Relaxed structures from a DFT study of an adatom of Ti on free-standing monolayer 1T-SnSe2

They can include metastable forms and reference structures, such as a clean host or a free molecule. Learned potentials proposed many of the starting structures, and made any amorphous part.

A slab (Se72Sn36Ti, charge -1, net moment 1 μB), relaxed in r2SCAN+rVV10:
109
Lattice="22.8928 0 0 -11.4464 19.8258 0 0 0 19" pbc="T T F"
Se 2.033 1.195 7.648
Se 20.862 1.197 7.648
Se 11.448 17.47 7.67
Se 5.778 1.108 7.79
Se 9.538 1.096 7.807
Se 13.359 1.097 7.809
Se 17.12 1.107 7.794
Se 3.846 4.449 7.787
Se 7.653 4.411 7.782
Se 11.449 4.415 7.795
Se 15.244 4.412 7.787
Se 19.049 4.45 7.79
Se -1.911 7.709 7.842
Se 1.911 7.708 7.839
Se 5.714 7.723 7.809
Se 9.551 7.714 7.796
Se 13.348 7.714 7.801
Se 17.181 7.724 7.816
Se -3.809 11.014 7.84
Se 0 11.022 7.847
Se 3.81 11.014 7.833
Se 7.624 11.019 7.811
Se 11.45 10.989 7.789
Se 15.272 11.019 7.819
Se -5.73 14.331 7.846
Se -1.896 14.317 7.846
Se 1.895 14.317 7.843
Se 5.732 14.333 7.839
Se 9.513 14.285 7.791
Se 13.385 14.284 7.795
Se -3.822 17.623 7.84
Se 0 17.609 7.829
Se 3.824 17.625 7.838
Se 0.001 4.373 7.865
Se -7.65 17.62 7.867
Se 7.655 17.621 7.865
Sn 0.001 0.012 8.682
Sn 3.899 0.045 9.38
Sn 7.662 0.004 9.397
Sn 11.448 0.002 9.398
Sn 15.235 0.004 9.398
Sn 18.998 0.044 9.386
Sn 5.768 3.329 9.362
Sn 9.552 3.311 9.378
Sn 13.344 3.311 9.381
Sn 17.129 3.327 9.365
Sn 1.992 3.36 9.373
Sn 20.904 3.359 9.373
Sn -3.832 6.634 9.401
Sn 0.001 6.621 9.441
Sn 3.835 6.634 9.397
Sn 7.644 6.617 9.379
Sn 11.448 6.611 9.378
Sn 15.252 6.616 9.387
Sn -5.722 9.914 9.41
Sn -1.906 9.916 9.424
Sn 1.908 9.917 9.42
Sn 5.725 9.915 9.401
Sn 9.54 9.905 9.382
Sn 13.356 9.905 9.388
Sn -7.616 13.193 9.407
Sn -3.812 13.219 9.426
Sn 0.001 13.219 9.427
Sn 3.814 13.22 9.418
Sn 7.618 13.193 9.398
Sn 11.448 13.176 9.367
Sn 9.528 16.43 9.378
Sn 13.367 16.43 9.381
Sn -5.709 16.52 9.444
Sn -1.903 16.522 9.419
Sn 1.906 16.522 9.416
Sn 5.712 16.521 9.439
Se 3.847 2.246 10.966
Se 7.642 2.21 10.958
Se 11.447 2.219 10.969
Se 15.255 2.209 10.961
Se 19.051 2.249 10.97
Se -1.953 5.51 10.991
Se 1.959 5.512 10.99
Se 5.732 5.511 10.957
Se 9.558 5.513 10.957
Se 13.335 5.512 10.961
Se 17.165 5.509 10.962
Se -3.821 8.805 10.997
Se 0.003 8.822 11.013
Se 3.825 8.806 10.99
Se 7.639 8.817 10.97
Se 11.446 8.8 10.96
Se 15.255 8.816 10.978
Se -5.736 12.11 11
Se -1.898 12.116 11.005
Se 1.903 12.116 11.001
Se 5.739 12.11 10.991
Se 9.534 12.108 10.962
Se 13.358 12.109 10.967
Se -7.637 15.385 10.996
Se -3.809 15.43 11.015
Se 0.002 15.419 11
Se 3.813 15.428 11.009
Se 7.64 15.383 10.991
Se 11.446 15.404 10.967
Se -1.912 18.736 10.989
Se 1.915 18.734 10.989
Se 5.683 18.749 10.996
Se -5.683 18.752 10.995
Se 0.002 2.387 11.185
Se -9.409 18.631 11.184
Se 9.412 18.628 11.185
Ti 0 0.013 11.352

A slab (Se72Sn36Ti, charge -1, net moment 3 μB), relaxed in r2SCAN+rVV10:
109
Lattice="22.8928 0 0 -11.4464 19.8258 0 0 0 19" pbc="T T F"
Se 2.045 1.184 7.657
Se 20.846 1.183 7.651
Se 11.444 17.463 7.654
Se 5.761 1.115 7.781
Se 9.55 1.105 7.8
Se 13.337 1.104 7.796
Se 17.128 1.111 7.771
Se 3.843 4.438 7.783
Se 7.649 4.421 7.783
Se 11.442 4.402 7.787
Se 15.237 4.421 7.772
Se 19.049 4.439 7.771
Se -1.893 7.711 7.828
Se 1.895 7.711 7.834
Se 5.729 7.724 7.807
Se 9.529 7.716 7.792
Se 13.356 7.716 7.786
Se 17.16 7.725 7.795
Se -3.809 11.021 7.825
Se 0.001 11.013 7.838
Se 3.807 11.02 7.833
Se 7.622 11.003 7.807
Se 11.443 10.992 7.782
Se 15.265 11.004 7.798
Se -5.719 14.333 7.828
Se -1.912 14.322 7.835
Se 1.91 14.321 7.838
Se 5.716 14.331 7.834
Se 9.525 14.279 7.781
Se 13.362 14.28 7.778
Se -3.825 17.614 7.829
Se -0.002 17.616 7.825
Se 3.822 17.612 7.828
Se 0.001 4.382 7.861
Se -7.654 17.638 7.861
Se 7.652 17.635 7.861
Sn -0.001 0 8.679
Sn 17.122 3.333 9.344
Sn 3.906 0.042 9.368
Sn 7.664 0.004 9.389
Sn 11.444 0.003 9.391
Sn 15.224 0.004 9.383
Sn 18.982 0.042 9.361
Sn 5.767 3.333 9.357
Sn 9.55 3.313 9.376
Sn 13.339 3.313 9.37
Sn 1.987 3.366 9.371
Sn 20.902 3.367 9.36
Sn -0.002 6.631 9.433
Sn 3.834 6.64 9.395
Sn 7.641 6.619 9.381
Sn 11.445 6.611 9.374
Sn 15.248 6.619 9.369
Sn 19.056 6.641 9.383
Sn -5.726 9.915 9.39
Sn -1.909 9.921 9.411
Sn 1.906 9.921 9.417
Sn 5.722 9.915 9.402
Sn 9.536 9.9 9.38
Sn 13.353 9.9 9.375
Sn -3.812 13.217 9.41
Sn -0.002 13.22 9.422
Sn 3.808 13.217 9.417
Sn 7.614 13.187 9.394
Sn 11.445 13.166 9.355
Sn 15.276 13.188 9.387
Sn 9.525 16.422 9.369
Sn 13.364 16.423 9.365
Sn -5.708 16.514 9.431
Sn -1.905 16.52 9.411
Sn 1.901 16.52 9.412
Sn 5.704 16.513 9.432
Se 15.257 2.219 10.946
Se 19.05 2.219 10.941
Se 17.154 5.505 10.946
Se 11.445 15.393 10.949
Se 3.839 2.218 10.951
Se 7.635 2.218 10.955
Se 11.447 2.213 10.961
Se -1.939 5.517 10.98
Se 1.932 5.517 10.987
Se 5.736 5.505 10.959
Se 9.538 5.508 10.958
Se 13.355 5.508 10.952
Se -3.824 8.818 10.981
Se -0.004 8.817 11.004
Se 3.818 8.819 10.992
Se 7.638 8.809 10.97
Se 11.446 8.814 10.957
Se 15.254 8.808 10.96
Se -5.723 12.11 10.983
Se -1.919 12.113 10.997
Se 1.913 12.114 11.002
Se 5.719 12.111 10.992
Se 9.548 12.107 10.957
Se 13.344 12.106 10.953
Se -7.638 15.394 10.983
Se -3.814 15.42 11.002
Se -0.003 15.433 10.998
Se 3.81 15.422 11.004
Se 7.635 15.396 10.986
Se -5.704 18.745 10.985
Se -1.901 18.729 10.984
Se 1.899 18.73 10.982
Se 5.7 18.748 10.98
Se -0.003 2.372 11.165
Se -9.397 18.643 11.166
Se 9.391 18.643 11.163
Ti -0.002 0.002 11.349

A slab (Se72Sn36Ti, charge -1, net moment 1 μB), relaxed in HSE06:
109
Lattice="22.9362 0 0 -11.4681 19.8634 0 0 0 19" pbc="T T F"
Se 2.031 1.199 7.663
Se 20.901 1.196 7.667
Se 11.464 17.51 7.675
Se 5.799 1.112 7.832
Se 17.138 1.105 7.841
Se 7.672 4.416 7.839
Se 15.264 4.41 7.829
Se 3.862 4.457 7.819
Se 19.077 4.451 7.81
Se 9.563 7.72 7.839
Se 13.366 7.717 7.826
Se 17.209 7.73 7.826
Se -3.811 11.036 7.847
Se 7.633 11.038 7.847
Se 11.463 11.003 7.802
Se 15.299 11.036 7.816
Se 9.519 14.31 7.807
Se 13.408 14.31 7.789
Se 9.561 1.097 7.875
Se 13.38 1.094 7.879
Se 0.001 4.378 7.886
Se 11.467 4.415 7.855
Se -1.912 7.722 7.856
Se 1.919 7.725 7.869
Se 5.728 7.736 7.852
Se 0.006 11.048 7.878
Se 3.817 11.038 7.877
Se 1.9 14.35 7.899
Se -5.735 14.362 7.852
Se -1.889 14.35 7.882
Se 5.736 14.361 7.886
Se 0.005 17.644 7.896
Se 7.655 17.649 7.9
Se -7.66 17.652 7.879
Se -3.818 17.662 7.88
Se 3.824 17.658 7.902
Sn 0 0.011 8.676
Sn 3.906 0.042 9.396
Sn 7.675 0.001 9.438
Sn 19.031 0.042 9.409
Sn 5.776 3.331 9.393
Sn 9.569 3.315 9.432
Sn 13.368 3.315 9.429
Sn 17.16 3.331 9.389
Sn 1.996 3.364 9.38
Sn 20.94 3.364 9.377
Sn 0.001 6.63 9.445
Sn 3.841 6.645 9.419
Sn 7.657 6.628 9.417
Sn 11.468 6.622 9.409
Sn 15.28 6.628 9.397
Sn 19.096 6.645 9.399
Sn -5.733 9.932 9.394
Sn -1.91 9.933 9.423
Sn 1.911 9.933 9.441
Sn 5.734 9.932 9.429
Sn 9.556 9.923 9.399
Sn 13.38 9.923 9.381
Sn -7.63 13.218 9.385
Sn -3.82 13.244 9.423
Sn 7.631 13.218 9.419
Sn 11.468 13.203 9.355
Sn 9.544 16.458 9.382
Sn 13.393 16.457 9.365
Sn -5.721 16.551 9.447
Sn 11.468 0 9.459
Sn 15.262 0.001 9.451
Sn 0 13.243 9.455
Sn 3.82 13.243 9.456
Sn -1.908 16.552 9.455
Sn 1.908 16.551 9.469
Sn 5.722 16.551 9.478
Se 13.385 12.134 10.936
Se 11.473 15.429 10.944
Se 7.648 2.212 10.987
Se 11.469 2.227 11.012
Se 15.289 2.218 10.989
Se 3.845 2.254 10.972
Se 19.091 2.261 10.974
Se -1.96 5.521 10.978
Se 1.955 5.518 10.986
Se 5.737 5.52 10.973
Se 9.577 5.529 10.985
Se 13.366 5.532 10.976
Se 17.2 5.526 10.957
Se -3.833 8.823 10.975
Se -0.005 8.834 11.007
Se 3.828 8.82 11.001
Se 7.657 8.837 10.984
Se 11.474 8.825 10.959
Se 15.285 8.839 10.958
Se -5.753 12.129 10.971
Se -1.913 12.132 10.999
Se 1.903 12.132 11.017
Se 5.754 12.13 11.006
Se 9.562 12.135 10.954
Se -7.655 15.406 10.97
Se -3.828 15.449 11.013
Se -0.004 15.441 11.027
Se 7.661 15.409 10.998
Se 3.824 15.453 11.04
Se -5.697 18.775 11.002
Se -1.923 18.765 11.022
Se 1.919 18.768 11.032
Se 5.697 18.782 11.022
Se -0.001 2.384 11.177
Se -9.443 18.658 11.176
Se 9.445 18.66 11.185
Ti 0.003 0.013 11.337

A slab (Se72Sn36Ti, charge -2, net moment 2 μB), relaxed in r2SCAN+rVV10:
109
Lattice="22.8928 0 0 -11.4464 19.8258 0 0 0 19" pbc="T T F"
Se 2.048 1.182 7.686
Se 20.84 1.169 7.655
Se 11.431 17.463 7.661
Se 5.76 1.099 7.819
Se 9.547 1.099 7.835
Se 13.337 1.096 7.825
Se 17.124 1.115 7.8
Se 3.832 4.441 7.815
Se 7.652 4.419 7.809
Se 11.439 4.402 7.813
Se 15.246 4.426 7.804
Se 19.045 4.447 7.812
Se 5.724 7.722 7.835
Se 9.53 7.71 7.816
Se 13.359 7.717 7.818
Se 17.166 7.723 7.84
Se 7.617 11.005 7.831
Se 11.455 10.995 7.814
Se 15.267 11.011 7.846
Se 9.527 14.274 7.809
Se 13.372 14.273 7.824
Se 0.014 4.396 7.891
Se -1.897 7.716 7.875
Se 1.89 7.707 7.873
Se -3.801 11.026 7.88
Se -0.007 11.018 7.887
Se 3.807 11.023 7.868
Se -5.717 14.328 7.884
Se -1.911 14.314 7.889
Se 1.907 14.32 7.881
Se 5.715 14.322 7.861
Se -7.634 17.642 7.901
Se -3.83 17.611 7.879
Se 0.001 17.613 7.868
Se 3.813 17.615 7.858
Se 7.659 17.638 7.881
Sn 11.437 19.821 8.677
Sn 3.902 0.036 9.413
Sn 7.662 0.002 9.431
Sn 11.446 0.002 9.427
Sn 15.229 0.006 9.412
Sn 18.988 0.045 9.387
Sn 5.76 3.327 9.388
Sn 9.547 3.31 9.403
Sn 13.341 3.313 9.399
Sn 17.127 3.332 9.379
Sn 1.981 3.364 9.406
Sn 20.907 3.357 9.405
Sn 3.831 6.636 9.427
Sn 7.639 6.615 9.405
Sn 11.445 6.609 9.399
Sn 15.249 6.618 9.406
Sn 19.058 6.636 9.429
Sn -5.725 9.914 9.442
Sn 5.723 9.913 9.429
Sn 9.538 9.899 9.406
Sn 13.354 9.9 9.413
Sn 7.618 13.188 9.419
Sn 11.448 13.169 9.391
Sn 15.275 13.19 9.441
Sn 9.531 16.424 9.393
Sn 13.36 16.431 9.416
Sn -0.006 6.624 9.474
Sn -1.909 9.919 9.464
Sn 1.905 9.917 9.459
Sn -3.813 13.216 9.469
Sn 0 13.219 9.474
Sn 3.813 13.218 9.452
Sn -5.714 16.512 9.485
Sn -1.907 16.52 9.462
Sn 1.906 16.521 9.45
Sn 5.713 16.518 9.459
Se 3.832 2.217 10.992
Se 7.64 2.218 10.989
Se 11.44 2.213 10.991
Se 15.257 2.218 10.975
Se 19.024 2.208 10.984
Se -1.943 5.527 11.026
Se 1.936 5.522 11.024
Se 5.737 5.51 10.988
Se 9.538 5.507 10.982
Se 13.349 5.513 10.983
Se 17.151 5.505 10.985
Se -3.82 8.81 11.033
Se 3.829 8.813 11.026
Se 7.633 8.802 10.996
Se 11.449 8.803 10.988
Se 15.244 8.8 11.004
Se -5.727 12.112 11.039
Se 1.921 12.117 11.044
Se 5.724 12.111 11.02
Se 9.546 12.105 10.985
Se 13.342 12.101 10.996
Se -7.631 15.383 11.038
Se 0.008 15.433 11.045
Se 3.811 15.42 11.037
Se 7.646 15.387 11.012
Se 11.419 15.376 10.994
Se -5.697 18.746 11.032
Se -1.898 18.74 11.028
Se 1.905 18.732 11.016
Se 5.7 18.761 11.007
Se -0.006 8.811 11.05
Se -1.915 12.111 11.053
Se -3.818 15.418 11.058
Se 0.016 2.365 11.212
Se 9.376 18.633 11.207
Se -9.393 18.664 11.22
Ti 11.432 19.822 11.345

A slab (Se72Sn36Ti, charge -2, net moment 4 μB), relaxed in r2SCAN+rVV10:
109
Lattice="22.8928 0 0 -11.4464 19.8258 0 0 0 19" pbc="T T F"
Se 2.061 1.172 7.648
Se 20.864 1.168 7.647
Se 11.459 17.442 7.652
Se 5.763 1.108 7.774
Se 9.554 1.104 7.781
Se 13.343 1.106 7.778
Se 17.138 1.114 7.766
Se -0.014 4.414 7.816
Se 3.833 4.425 7.786
Se 7.641 4.415 7.777
Se 11.444 4.401 7.775
Se 15.246 4.417 7.768
Se 19.054 4.425 7.771
Se -1.897 7.712 7.799
Se 1.898 7.711 7.802
Se 5.729 7.714 7.788
Se 9.53 7.717 7.78
Se 13.358 7.717 7.777
Se 17.162 7.716 7.781
Se -3.807 11.016 7.795
Se 0.002 11.009 7.797
Se 3.81 11.016 7.796
Se 7.629 11.006 7.789
Se 11.445 11.005 7.781
Se 15.267 11.001 7.785
Se -5.716 14.326 7.803
Se -1.906 14.317 7.795
Se 1.912 14.318 7.795
Se 5.718 14.326 7.802
Se 9.528 14.291 7.789
Se 13.371 14.284 7.783
Se -7.628 17.626 7.845
Se -3.818 17.612 7.801
Se 0.002 17.614 7.792
Se 3.82 17.612 7.797
Se 7.617 17.636 7.821
Sn -11.427 19.806 8.697
Sn 17.137 3.324 9.344
Sn 3.9 0.03 9.365
Sn 7.666 -0.002 9.37
Sn 11.45 -0.002 9.367
Sn 15.236 0.001 9.363
Sn 19.006 0.026 9.352
Sn 5.751 3.322 9.357
Sn 9.547 3.31 9.361
Sn 13.344 3.311 9.358
Sn 1.946 3.352 9.379
Sn 20.936 3.35 9.358
Sn -3.827 6.628 9.367
Sn 0 6.624 9.399
Sn 3.824 6.628 9.378
Sn 7.637 6.615 9.367
Sn 11.445 6.611 9.361
Sn 15.252 6.615 9.36
Sn -5.719 9.91 9.37
Sn -1.906 9.916 9.377
Sn 1.908 9.916 9.378
Sn 5.722 9.912 9.371
Sn 9.537 9.906 9.368
Sn 13.355 9.905 9.365
Sn -7.611 13.189 9.377
Sn -3.806 13.213 9.378
Sn 0.002 13.215 9.377
Sn 3.812 13.215 9.378
Sn 7.616 13.197 9.38
Sn 11.446 13.187 9.363
Sn 13.373 16.438 9.376
Sn -5.698 16.508 9.407
Sn -1.9 16.516 9.376
Sn 1.905 16.518 9.374
Sn 5.707 16.513 9.399
Sn 9.516 16.459 9.382
Se 3.846 2.201 10.949
Se 7.642 2.213 10.941
Se 11.448 2.209 10.942
Se 15.255 2.215 10.935
Se 19.056 2.211 10.936
Se 5.736 5.507 10.949
Se 9.537 5.506 10.944
Se 13.355 5.507 10.941
Se 17.156 5.506 10.938
Se 7.636 8.809 10.95
Se 11.447 8.814 10.945
Se 15.258 8.807 10.945
Se 13.351 12.102 10.947
Se -1.934 5.527 10.962
Se 1.923 5.551 10.977
Se -3.818 8.815 10.957
Se -0.002 8.82 10.967
Se 3.82 8.822 10.959
Se -5.711 12.102 10.96
Se -1.91 12.11 10.96
Se 1.913 12.112 10.96
Se 5.714 12.105 10.96
Se 9.544 12.105 10.951
Se -7.601 15.378 10.971
Se -3.801 15.414 10.971
Se 0.004 15.426 10.958
Se 3.806 15.419 10.966
Se 7.593 15.382 10.978
Se 11.457 15.395 10.955
Se -5.676 18.728 10.964
Se -1.891 18.722 10.957
Se 1.902 18.725 10.954
Se 5.692 18.741 10.958
Se -9.358 18.622 11.133
Se 0.002 2.405 11.163
Se 9.359 18.619 11.156
Ti -11.444 19.818 11.353

A slab (Se72Sn36Ti, charge -2), relaxed in HSE06:
109
Lattice="22.9362 0 0 -11.4681 19.8634 0 0 0 19" pbc="T T F"
Se 2.042 1.181 7.673
Se 20.896 1.181 7.672
Se 11.469 17.508 7.676
Se 5.79 1.104 7.838
Se 17.148 1.104 7.833
Se 7.666 4.428 7.835
Se 11.468 4.427 7.849
Se 15.272 4.428 7.834
Se 3.851 4.464 7.838
Se 19.086 4.465 7.837
Se 11.47 11.016 7.842
Se 9.53 14.298 7.84
Se 13.409 14.298 7.845
Se 9.555 1.092 7.86
Se 13.381 1.093 7.857
Se 0 4.401 7.905
Se -1.911 7.72 7.894
Se 1.912 7.719 7.892
Se 5.724 7.731 7.864
Se 9.566 7.722 7.853
Se 13.372 7.723 7.854
Se 17.214 7.732 7.867
Se -3.814 11.043 7.89
Se 3.815 11.042 7.885
Se 7.637 11.045 7.864
Se 15.301 11.046 7.87
Se 0 11.051 7.9
Se -1.899 14.339 7.899
Se 1.899 14.339 7.896
Se 5.742 14.349 7.888
Se -5.741 14.351 7.897
Se 0 17.647 7.881
Se -7.657 17.664 7.908
Se -3.83 17.661 7.891
Se 3.829 17.661 7.885
Se 7.66 17.665 7.902
Sn 0.001 0.002 8.667
Sn 3.902 0.044 9.415
Sn 7.671 0.004 9.435
Sn 11.469 0.002 9.436
Sn 15.266 0.003 9.43
Sn 19.035 0.043 9.409
Sn 5.769 3.332 9.399
Sn 9.567 3.317 9.419
Sn 13.371 3.317 9.418
Sn 17.168 3.331 9.396
Sn 1.988 3.359 9.412
Sn 20.949 3.36 9.41
Sn -3.837 6.643 9.438
Sn 3.838 6.643 9.437
Sn 7.655 6.628 9.422
Sn 11.469 6.623 9.42
Sn 15.283 6.628 9.424
Sn -5.734 9.933 9.446
Sn 5.736 9.933 9.441
Sn 9.558 9.924 9.425
Sn 13.38 9.924 9.428
Sn -7.635 13.221 9.444
Sn 7.636 13.221 9.437
Sn 11.469 13.205 9.405
Sn 9.554 16.465 9.412
Sn 13.383 16.465 9.418
Sn 0.001 6.625 9.478
Sn -1.91 9.932 9.461
Sn 1.912 9.932 9.458
Sn -3.823 13.245 9.462
Sn 0.001 13.244 9.466
Sn 3.824 13.245 9.455
Sn -5.732 16.554 9.481
Sn -1.912 16.554 9.456
Sn 1.913 16.554 9.453
Sn 5.733 16.553 9.472
Se 3.865 2.236 10.997
Se 7.656 2.211 10.981
Se 11.47 2.218 10.994
Se 15.283 2.21 10.978
Se 19.073 2.234 10.992
Se -1.96 5.533 11.016
Se 1.961 5.534 11.016
Se 5.742 5.524 10.982
Se 9.577 5.529 10.985
Se 13.362 5.528 10.985
Se 17.196 5.522 10.983
Se -3.832 8.816 11.02
Se 0.001 8.83 11.037
Se 3.834 8.817 11.016
Se 7.655 8.824 11
Se 11.469 8.807 10.989
Se 15.282 8.823 11.003
Se -5.749 12.137 11.022
Se -1.905 12.143 11.028
Se 1.908 12.144 11.025
Se 5.751 12.138 11.015
Se 9.555 12.133 10.986
Se 13.381 12.132 10.99
Se -7.654 15.401 11.023
Se 0.002 15.447 11.023
Se 7.655 15.402 11.015
Se 11.466 15.403 11.001
Se -3.821 15.451 11.038
Se 3.823 15.452 11.031
Se -5.693 18.796 11.018
Se -1.915 18.778 11.013
Se 1.919 18.777 11.01
Se 5.695 18.795 11.011
Se -0.001 2.368 11.219
Se -9.42 18.683 11.226
Se 9.419 18.683 11.22
Ti -0.001 0.002 11.328

A slab (Se72Sn36Ti), relaxed in r2SCAN+rVV10:
109
Lattice="22.8928 0 0 -11.4464 19.8258 0 0 0 19" pbc="T T F"
Se 17.045 1.08 7.744
Se 19.008 4.488 7.75
Se 7.553 17.521 7.744
Se 20.726 0.95 7.848
Se 2.038 1.125 7.776
Se 5.762 1.101 7.791
Se 9.534 1.108 7.778
Se 13.292 1.104 7.762
Se 3.808 4.398 7.828
Se 7.636 4.412 7.8
Se 11.445 4.411 7.789
Se 15.269 4.411 7.789
Se 0.088 4.503 7.775
Se -1.891 7.745 7.785
Se 1.93 7.74 7.79
Se 5.733 7.707 7.8
Se 9.543 7.709 7.797
Se 13.358 7.71 7.792
Se 17.149 7.74 7.782
Se -3.814 11.025 7.773
Se 0.004 11.023 7.773
Se 3.821 11.003 7.777
Se 7.637 11.006 7.789
Se 11.451 11.014 7.792
Se 15.262 11.012 7.783
Se -5.711 14.311 7.773
Se -1.91 14.315 7.768
Se 1.9 14.302 7.764
Se 5.697 14.26 7.761
Se 9.55 14.318 7.788
Se 13.373 14.283 7.782
Se 11.486 17.517 7.75
Se -7.59 17.617 7.787
Se -3.804 17.618 7.775
Se -0.016 17.621 7.765
Se 3.767 17.592 7.751
Sn -1.906 3.695 9.262
Sn -3.81 13.218 9.347
Sn -0.004 13.216 9.344
Sn 5.648 16.424 9.338
Sn -1.909 16.515 9.344
Sn 1.878 16.502 9.335
Sn -11.106 19.629 9.263
Sn 7.3 19.631 9.272
Sn 3.696 19.805 9.338
Sn 1.926 3.312 9.436
Sn 5.744 3.309 9.391
Sn 9.545 3.308 9.372
Sn 13.349 3.309 9.362
Sn 17.162 3.305 9.363
Sn 3.832 6.62 9.39
Sn 7.64 6.611 9.381
Sn 11.45 6.612 9.373
Sn 15.26 6.614 9.375
Sn -3.844 6.703 9.367
Sn 0.043 6.704 9.381
Sn -5.729 9.937 9.362
Sn -1.905 9.942 9.354
Sn 1.921 9.934 9.365
Sn 5.732 9.913 9.371
Sn 9.546 9.91 9.373
Sn 13.357 9.911 9.372
Sn -7.611 13.196 9.363
Sn 3.798 13.186 9.35
Sn 7.635 13.206 9.361
Sn 11.453 13.209 9.375
Sn -9.469 16.446 9.368
Sn -5.694 16.506 9.355
Sn 9.539 16.51 9.363
Sn -7.525 19.811 9.383
Sn -3.789 19.823 9.366
Sn -0.033 19.822 9.352
Ti 21.139 1.188 10.279
Se 11.453 2.196 10.94
Se 15.249 2.19 10.925
Se 13.359 5.51 10.945
Se 17.181 5.516 10.942
Se 15.263 8.812 10.948
Se -3.83 8.864 10.948
Se -5.712 12.12 10.942
Se -1.907 12.129 10.934
Se 1.905 12.121 10.938
Se 5.723 12.121 10.939
Se 9.545 12.115 10.945
Se 13.358 12.112 10.948
Se -7.591 15.377 10.95
Se -3.801 15.41 10.934
Se -0.008 15.413 10.926
Se 3.772 15.372 10.932
Se 7.615 15.411 10.924
Se 11.462 15.421 10.942
Se 5.563 18.629 10.932
Se -1.903 18.715 10.94
Se 1.847 18.706 10.933
Se 3.869 2.182 10.97
Se 7.659 2.205 10.955
Se 5.744 5.517 10.965
Se 9.549 5.508 10.952
Se 1.918 5.56 10.969
Se -1.91 5.704 10.974
Se 3.833 8.831 10.954
Se 7.639 8.816 10.951
Se 11.452 8.812 10.951
Se 0.016 8.866 10.956
Se -9.369 18.62 10.975
Se -5.667 18.707 10.957
Se 18.87 1.946 11.078
Se 9.215 18.669 11.078
Se 0.167 2.297 11.256

A slab (Se72Sn36Ti), relaxed in HSE06:
109
Lattice="22.9362 0 0 -11.4681 19.8634 0 0 0 19" pbc="T T F"
Se 17.06 1.088 7.748
Se 7.56 17.542 7.744
Se 3.765 17.625 7.743
Se 20.735 0.937 7.834
Se 2.056 1.134 7.803
Se 5.776 1.107 7.811
Se 9.548 1.115 7.786
Se 13.312 1.112 7.767
Se 7.645 4.42 7.818
Se 11.47 4.422 7.804
Se 15.305 4.418 7.816
Se 0.097 4.523 7.804
Se 19.037 4.509 7.775
Se 5.74 7.72 7.814
Se 9.562 7.726 7.808
Se 13.387 7.725 7.81
Se -1.897 7.761 7.805
Se 1.934 7.758 7.807
Se 17.184 7.758 7.804
Se -3.825 11.045 7.783
Se 0.002 11.042 7.778
Se 3.827 11.022 7.78
Se 7.653 11.031 7.797
Se 11.474 11.04 7.807
Se 15.29 11.034 7.797
Se -5.726 14.339 7.783
Se -1.918 14.343 7.767
Se 1.898 14.327 7.757
Se 5.707 14.284 7.76
Se 13.4 14.313 7.8
Se 9.567 14.356 7.809
Se 11.512 17.543 7.77
Se -7.606 17.652 7.804
Se -3.816 17.656 7.781
Se -0.024 17.656 7.76
Se 3.807 4.404 7.864
Sn -1.909 3.711 9.271
Sn -1.909 9.963 9.349
Sn -3.819 13.245 9.338
Sn -0.006 13.242 9.326
Sn 3.803 13.212 9.333
Sn -5.706 16.539 9.35
Sn -1.914 16.548 9.328
Sn 1.878 16.534 9.31
Sn 5.652 16.456 9.316
Sn -11.121 19.665 9.267
Sn 7.305 19.666 9.253
Sn 3.698 19.841 9.321
Sn -0.035 19.861 9.339
Sn 7.674 0 9.363
Sn 5.753 3.318 9.401
Sn 9.564 3.316 9.371
Sn 13.376 3.315 9.365
Sn 17.206 3.302 9.379
Sn 3.838 6.633 9.399
Sn 7.654 6.626 9.38
Sn 11.473 6.627 9.373
Sn 15.292 6.625 9.384
Sn -3.851 6.72 9.377
Sn 0.046 6.723 9.391
Sn 5.742 9.935 9.364
Sn 9.564 9.933 9.368
Sn 13.381 9.932 9.373
Sn -5.741 9.958 9.365
Sn 1.926 9.956 9.358
Sn -7.626 13.223 9.363
Sn 7.648 13.236 9.356
Sn 11.472 13.241 9.378
Sn -9.486 16.479 9.374
Sn 9.551 16.56 9.373
Sn -7.535 19.853 9.392
Sn 1.917 3.314 9.469
Ti 21.188 1.197 10.231
Se 7.679 2.209 10.941
Se 11.473 2.199 10.921
Se 15.273 2.186 10.909
Se 9.569 5.522 10.935
Se 13.381 5.52 10.934
Se 17.215 5.528 10.938
Se 7.654 8.838 10.932
Se 11.472 8.832 10.934
Se 15.291 8.835 10.937
Se -3.837 8.891 10.937
Se 0.017 8.896 10.941
Se 3.841 8.857 10.936
Se -5.722 12.146 10.925
Se 1.905 12.149 10.91
Se 5.73 12.146 10.913
Se 9.559 12.139 10.928
Se 13.384 12.137 10.934
Se -1.909 12.158 10.909
Se -7.6 15.406 10.935
Se -3.806 15.441 10.91
Se -0.008 15.444 10.892
Se 3.772 15.403 10.897
Se 7.618 15.442 10.903
Se 11.483 15.454 10.933
Se -5.669 18.74 10.943
Se -1.906 18.748 10.915
Se 1.846 18.737 10.901
Se 5.556 18.655 10.897
Se 3.885 2.189 10.97
Se 5.759 5.533 10.956
Se 1.926 5.581 10.969
Se -1.914 5.727 10.969
Se -9.379 18.653 10.967
Se 18.897 1.917 11.061
Se 9.198 18.713 11.057
Se 0.172 2.306 11.257
